Relaxed surfaces of MnPtO4 (I41md)

Miller indices refer to the conventional cell with roughly a = 6.3 Å, c = 6.0 Å. A slab's termination, or an adsorbate's site, needn't be the most stable one. Unless it was free, the lattice is the bulk crystal's, which may come from another functional.

A (100) slab (8 Mn, 32 O and 8 Pt atoms, net moment 1 μB), relaxed in r2SCAN:
48
Lattice="6.0241 0 0 0 6.3223 0 0 0 26.2438" pbc="T T F"
O 1.42 0 7.141
O 4.605 0 7.167
Mn 0.009 0 8.247
O 0.105 1.953 8.25
O 2.93 1.977 8.203
O 2.93 4.345 8.203
O 0.105 4.369 8.25
Pt 3.009 0 8.34
Pt 4.542 3.161 8.293
Mn 1.493 3.161 8.532
O 1.442 0 9.549
O 4.586 0 9.602
O 1.574 3.161 10.34
O 4.428 3.161 10.362
Pt 1.51 0 11.502
Mn 4.492 0 11.479
O 3.077 1.242 11.526
O 5.955 1.2 11.525
O 3.077 5.081 11.526
O 5.955 5.122 11.525
Mn 3.014 3.161 11.598
Pt 6.013 3.161 11.564
O 1.564 3.161 12.813
O 4.453 3.161 12.774
O 4.576 0 13.431
O 1.441 0 13.47
Mn 0.002 0 14.646
Pt 3.001 0 14.679
O 0.065 1.92 14.718
O 2.943 1.961 14.718
Pt 4.523 3.161 14.742
O 0.065 4.403 14.718
O 2.943 4.361 14.718
Mn 1.48 3.161 14.764
O 1.416 0 15.882
O 4.586 0 15.904
O 1.574 3.161 16.642
O 4.454 3.161 16.695
Mn 4.505 0 17.712
Pt 6.021 3.161 17.904
Pt 1.53 0 17.951
O 3.117 1.208 17.994
O 5.942 1.184 18.041
Mn 3.021 3.161 17.996
O 3.117 5.114 17.994
O 5.942 5.138 18.041
O 1.593 3.161 19.077
O 4.432 3.161 19.103

A (310) slab (12 Mn, 48 O and 12 Pt atoms, net moment 0.7 μB), relaxed in r2SCAN with the first 32 atoms held:
72
Lattice="6.0241 0 0 -3.0121 9.9964 0 0 0 26.8448" pbc="T T F"
O 0.072 6.175 11.139
O 2.945 6.134 11.152
O 1.439 1.621 11.394
O 4.59 1.607 11.354
Pt -1.5 4.998 11.531
Mn 1.49 4.998 11.531
O -1.434 8.389 11.708
O 1.439 8.376 11.667
O 0.072 3.822 11.923
O 2.945 3.862 11.91
Mn -0.016 1.999 12.53
Pt 3.018 1.999 12.53
O 0.072 0.177 13.138
O 2.945 0.137 13.151
O -1.573 5.619 13.393
O 1.578 5.606 13.353
Mn -1.523 8.997 13.53
Pt 1.512 8.997 13.53
O 1.439 2.378 13.667
O 4.59 2.391 13.707
O 3.084 7.82 13.922
O -0.067 7.86 13.909
Pt 0.006 5.998 14.53
Mn 2.996 5.998 14.53
O 3.084 4.175 15.137
O -0.067 4.135 15.151
O -1.434 9.604 15.352
O 1.439 9.618 15.393
Pt 1.512 2.999 15.529
Mn 4.502 2.999 15.529
O -1.573 6.377 15.666
O 1.578 6.39 15.706
O -0.086 7.972 6.984
O 3.136 7.981 6.99
O 1.591 3.6 7.415
O 4.44 3.601 7.392
Pt 1.533 6.935 7.505
Mn -1.494 7.06 7.614
O -0.064 5.782 7.804
O 3.116 5.769 7.846
Mn 3.022 3.968 8.438
Pt 0.005 3.972 8.532
O -0.078 2.034 8.975
O 3.12 2.071 9.015
Pt 1.532 0.937 9.431
O 1.435 7.48 9.419
O -1.424 7.589 9.373
Mn 4.509 1.033 9.644
O 4.462 4.335 9.687
O 1.579 4.363 9.731
O 2.923 9.784 9.691
O 0.109 9.761 9.802
Mn -0.007 7.999 10.541
Pt 3.012 7.995 10.519
O -0.058 1.838 15.832
O 3.084 1.839 15.899
Pt -0.001 0.017 16.53
Mn 3.014 0.058 16.614
O 4.621 3.59 17.318
O 0.101 8.225 17.287
O 1.44 3.556 17.39
Mn 1.503 7.012 17.41
O 2.923 8.226 17.359
O 1.591 0.413 17.649
Pt -1.5 7.074 17.639
O 4.433 0.451 17.653
O 0.103 5.939 18.075
O 2.899 6.025 18.188
Pt 3.041 3.968 18.482
Mn 0.021 4.153 18.546
O 1.408 4.12 19.644
O 4.643 4.17 19.624

A (301) slab (12 Mn, 48 O and 12 Pt atoms, net moment 0.7 μB), relaxed in r2SCAN with the first 27 atoms held:
72
Lattice="6.3223 0 0 -3.1611 9.5732 0 0 0 26.5673" pbc="T T F"
O 0 5.119 11.118
Mn 3.161 8.456 11.265
O 3.161 2.051 11.47
O -1.963 7.082 11.746
O 1.963 7.082 11.746
Pt 0 7.013 11.77
O 0 2.422 12.107
Pt 3.161 5.591 12.267
O 0 8.899 12.379
O 1.921 4.107 12.786
O 4.401 4.107 12.786
Mn 0 4.191 12.757
O 3.161 9.006 13.108
Mn 3.161 2.769 13.254
O 0 5.938 13.46
O 1.963 1.395 13.735
O 4.359 1.395 13.735
Pt 0 1.327 13.759
O 3.161 6.308 14.096
Pt 0 9.478 14.256
O 0 3.213 14.368
Mn 3.161 8.078 14.746
O -1.24 7.994 14.776
O 1.24 7.994 14.776
O 3.161 3.32 15.097
Mn 0 6.656 15.244
O 0 0.252 15.449
O 3.161 6.841 7.209
O -1.272 8.718 7.625
O 1.272 8.718 7.625
Pt 3.161 8.681 7.892
O 3.161 4.174 8.076
Pt 0 7.404 8.254
O 0 0.966 8.399
O -1.215 5.833 8.7
O 1.215 5.833 8.7
Mn 3.161 5.838 8.681
O 3.161 1.221 9.181
Mn 0 4.616 9.387
O 3.161 7.674 9.545
O 1.19 3.161 9.611
O 5.133 3.161 9.611
Pt 3.161 3.122 9.752
O 0 8.096 10.102
Pt 0 1.66 10.204
O 3.161 4.998 10.399
Mn 3.161 0.355 10.72
O 1.236 0.217 10.793
O 5.086 0.217 10.793
Pt 3.161 5.218 15.735
O -1.199 5.299 15.74
O 1.199 5.299 15.74
O 3.161 0.639 16.09
Pt 0 3.835 16.322
O 3.161 7.134 16.378
Mn 3.161 2.343 16.801
O 1.217 2.335 16.87
O 5.105 2.335 16.87
Mn 0 0.961 17.098
O 0 7.279 17.063
O 3.161 4.093 17.4
Pt 0 9.189 17.792
O -1.972 9.323 17.907
O 1.972 9.323 17.907
O 0 4.637 18.143
O 3.161 1.504 18.395
Pt 3.161 7.809 18.403
Mn 0 6.391 18.613
Mn 3.161 5.034 18.977
O -1.84 6.403 19.038
O 1.84 6.403 19.038
O 0 8.103 19.418
